Relaxed surfaces of TeSe4Zn5 (I-4)

Miller indices refer to the conventional cell with roughly a = 9.1 Å, c = 5.7 Å. A slab's termination, or an adsorbate's site, needn't be the most stable one. Unless it was free, the lattice is the bulk crystal's, which may come from another functional.

A (120) slab (24 Se, 6 Te and 30 Zn atoms), relaxed in r2SCAN+rVV10:
60
Lattice="5.7294 0 0 0 20.2463 0 0 0 24.56" pbc="T T F"
Te 2.835 14.166 6.861
Se 2.831 18.216 7.046
Se 2.816 2.114 7.072
Se 2.864 6.057 7.085
Se 2.842 10.059 7.105
Zn 3.838 0.044 7.643
Zn 4.016 12.045 7.688
Zn 4.046 16.273 7.698
Zn 3.983 4.064 7.782
Zn 3.946 8.063 7.78
Zn 1.473 6.086 9.076
Zn 1.533 10.106 9.147
Zn 1.48 14.158 9.102
Zn 1.607 18.13 9.14
Zn 1.602 2.128 9.171
Se 0.098 12.115 9.249
Te 0.087 0.006 9.269
Se 0.094 4.064 9.316
Se 0.095 8.115 9.268
Se 0.099 16.187 9.295
Se 2.932 14.204 11.136
Se 2.949 10.114 11.196
Zn 4.299 12.163 11.191
Se 2.93 18.186 11.237
Se 2.939 2.036 11.275
Te 2.938 6.074 11.265
Zn 4.475 8.185 11.327
Zn 4.382 16.189 11.301
Zn 4.467 3.964 11.384
Zn 4.288 20.236 11.398
Zn 1.61 10.037 13.233
Zn 1.603 14.258 13.176
Zn 1.423 18.232 13.162
Se 0.065 0.036 13.323
Zn 1.517 2.032 13.259
Te 0.073 12.148 13.295
Se 0.074 16.185 13.285
Se 0.067 4.018 13.424
Zn 1.434 6.059 13.369
Se 0.084 8.108 13.364
Se 2.959 14.158 15.244
Se 2.963 2.035 15.265
Se 2.963 6.107 15.311
Se 2.959 10.107 15.292
Te 2.951 18.216 15.291
Zn 4.472 0.092 15.42
Zn 4.398 8.115 15.413
Zn 4.467 16.093 15.389
Zn 4.345 4.064 15.458
Zn 4.337 12.136 15.484
Zn 1.081 10.158 16.78
Zn 1.118 14.157 16.778
Zn 1.181 1.949 16.862
Zn 1.152 6.177 16.872
Zn 0.973 18.178 16.917
Se 5.696 0.005 17.514
Se 5.707 8.163 17.455
Se 5.729 12.164 17.475
Se 5.68 16.107 17.488
Te 5.7 4.056 17.699

A (312) slab (24 Se, 6 Te and 30 Zn atoms), relaxed in r2SCAN+rVV10 with the first 20 atoms held:
60
Lattice="7.0141 0 0 2.3341 16.5338 0 0 0 24.6012" pbc="T T F"
Zn 5.897 4.155 11.18
Se 1.184 3.337 11.284
Se 5.87 6.604 11.311
Zn 3.524 7.317 11.278
Te 3.504 9.921 11.293
Zn 8.064 10.792 11.317
Se 8.155 13.233 11.269
Zn 5.841 14.055 11.293
Se 5.821 16.51 11.307
Zn 1.211 0.887 11.396
Zn 2.387 14.076 13.205
Zn 4.694 0.704 13.304
Te 4.674 3.308 13.318
Zn 2.22 4.179 13.342
Se 2.311 6.621 13.294
Zn 7.011 7.442 13.318
Se 6.991 9.897 13.333
Se 4.688 13.258 13.309
Se 2.36 16.525 13.337
Zn 4.715 10.808 13.421
Te 5.937 6.703 6.957
Se 3.641 0.048 7.099
Se 1.309 3.392 7.109
Se 3.517 9.994 7.08
Se 8.21 13.233 7.123
Zn 1.592 1.102 7.648
Zn 6.19 4.266 7.71
Zn 3.722 7.719 7.756
Zn 8.475 10.962 7.776
Zn 6.17 14.299 7.772
Zn 4.673 10.753 9.08
Zn 4.541 0.831 9.223
Zn 2.315 4.124 9.201
Zn 2.301 13.903 9.176
Se 4.64 3.296 9.258
Se 2.288 6.585 9.309
Zn 6.975 7.438 9.253
Se 6.969 9.909 9.303
Se 4.668 13.205 9.287
Te 9.336 16.512 9.283
Se 1.135 3.285 15.34
Se 5.815 6.598 15.292
Se 3.485 9.887 15.338
Te 8.157 13.212 15.327
Se 5.8 16.527 15.317
Zn 1.137 0.818 15.4
Zn 3.481 7.409 15.355
Zn 8.142 10.604 15.413
Zn 5.699 14.078 15.425
Zn 5.851 4.14 15.53
Zn 5.022 1.035 16.822
Zn 2.696 4.254 16.876
Zn 7.225 7.697 16.874
Zn 4.959 11.003 16.861
Zn 2.728 14.366 16.96
Se 0.11 0.128 17.494
Se 4.769 3.298 17.535
Se 7.021 9.978 17.482
Se 4.763 13.289 17.525
Te 2.434 6.683 17.652

A (100) slab (12 Se, 3 Te and 15 Zn atoms), relaxed in r2SCAN+rVV10:
30
Lattice="5.7294 0 0 0 9.0544 0 0 0 28.5975" pbc="T T F"
Se 3.057 0.986 7.934
Zn 1.474 8.495 8.343
Se 5.534 7.095 8.879
Zn 1.785 2.482 9.336
Te 2.967 4.687 9.52
Zn 4.311 8.977 9.836
Se 5.685 1.79 10.707
Zn 1.304 6.308 10.698
Zn 4.269 3.691 11.546
Se 2.784 8.138 11.577
Zn 1.474 0.956 12.463
Se 5.687 5.419 12.527
Se 2.841 2.778 13.357
Zn 4.159 7.14 13.36
Te 5.655 0 14.299
Zn 1.391 4.527 14.299
Zn 4.159 1.914 15.237
Se 2.841 6.276 15.24
Se 5.687 3.636 16.071
Zn 1.474 8.099 16.134
Se 2.784 0.917 17.021
Zn 4.269 5.363 17.052
Zn 1.304 2.746 17.9
Se 5.685 7.265 17.891
Zn 4.311 0.077 18.762
Te 2.967 4.367 19.077
Zn 1.785 6.572 19.261
Se 5.534 1.96 19.718
Zn 1.474 0.559 20.254
Se 3.057 8.068 20.664

A (130) slab (32 Se, 8 Te and 40 Zn atoms), relaxed in r2SCAN+rVV10 with the first 30 atoms held:
80
Lattice="11.4588 0 0 2.8647 14.3163 0 0 0 25.713" pbc="T T F"
Zn 1.343 2.555 10.943
Zn 7.072 2.555 10.943
Se 5.733 4.586 11.178
Se 11.463 4.586 11.178
Zn 1.522 6.499 11.408
Zn 7.252 6.499 11.408
Te 5.729 8.59 11.716
Te 11.459 8.59 11.716
Zn 7.252 10.68 12.025
Zn 12.981 10.68 12.025
Se 5.733 12.593 12.254
Se 11.463 12.593 12.254
Zn 4.207 0.308 12.489
Zn 9.937 0.308 12.489
Se 2.861 2.325 12.857
Se 8.59 2.325 12.857
Zn 4.297 4.295 13.148
Zn 10.026 4.295 13.148
Se 2.861 6.265 13.439
Se 8.59 6.265 13.439
Zn 4.207 8.281 13.806
Zn 9.937 8.281 13.806
Se 2.869 10.313 14.041
Se 8.598 10.313 14.041
Zn 4.387 12.226 14.271
Zn 10.116 12.226 14.271
Te 0 0 14.579
Te 5.729 0 14.579
Zn 1.522 2.09 14.888
Zn 7.252 2.09 14.888
Se 5.711 5.128 6.968
Se 11.276 9.318 7.538
Se 5.63 9.186 7.571
Zn 6.608 7.017 7.873
Se 5.598 13.103 8.167
Se 11.322 13.206 8.186
Zn 12.84 7.913 8.363
Zn 6.712 11.05 8.535
Te 8.353 2.832 8.595
Zn 12.439 11.187 8.559
Te 2.633 2.867 8.664
Zn 4.62 4.52 8.921
Zn 3.865 0.69 9.025
Zn 9.672 0.73 9.094
Se 8.596 6.886 9.369
Se 2.974 6.74 9.451
Zn 9.655 4.724 9.606
Zn 4.293 8.854 9.552
Zn 9.941 8.913 9.606
Se 2.873 10.864 9.992
Se 8.607 10.918 10.006
Zn 4.343 12.853 10.215
Zn 10.041 12.912 10.231
Se 5.706 0.535 10.575
Se 11.483 0.5 10.62
Se 5.747 4.05 15.106
Se 11.491 4.044 15.082
Zn 1.437 6.026 15.471
Zn 7.158 6.028 15.485
Se 5.734 8.076 15.721
Se 11.486 8.059 15.694
Zn 12.863 10.071 16.02
Zn 7.225 10.064 16.061
Se 5.896 12.154 16.198
Zn 12.336 14.212 16.2
Se 11.4 12.004 16.363
Zn 9.7 3.76 16.633
Zn 3.951 3.731 16.665
Zn 4.489 0.106 16.935
Se 2.726 1.753 16.977
Se 8.417 1.81 17.027
Zn 3.911 7.804 17.245
Zn 9.662 7.923 17.243
Zn 4.306 11.048 17.348
Te 8.472 5.721 17.73
Te 2.68 5.671 17.758
Zn 9.401 11.952 17.874
Se 2.683 9.702 18.131
Se 8.463 9.763 18.107
Se 8.564 13.853 18.824
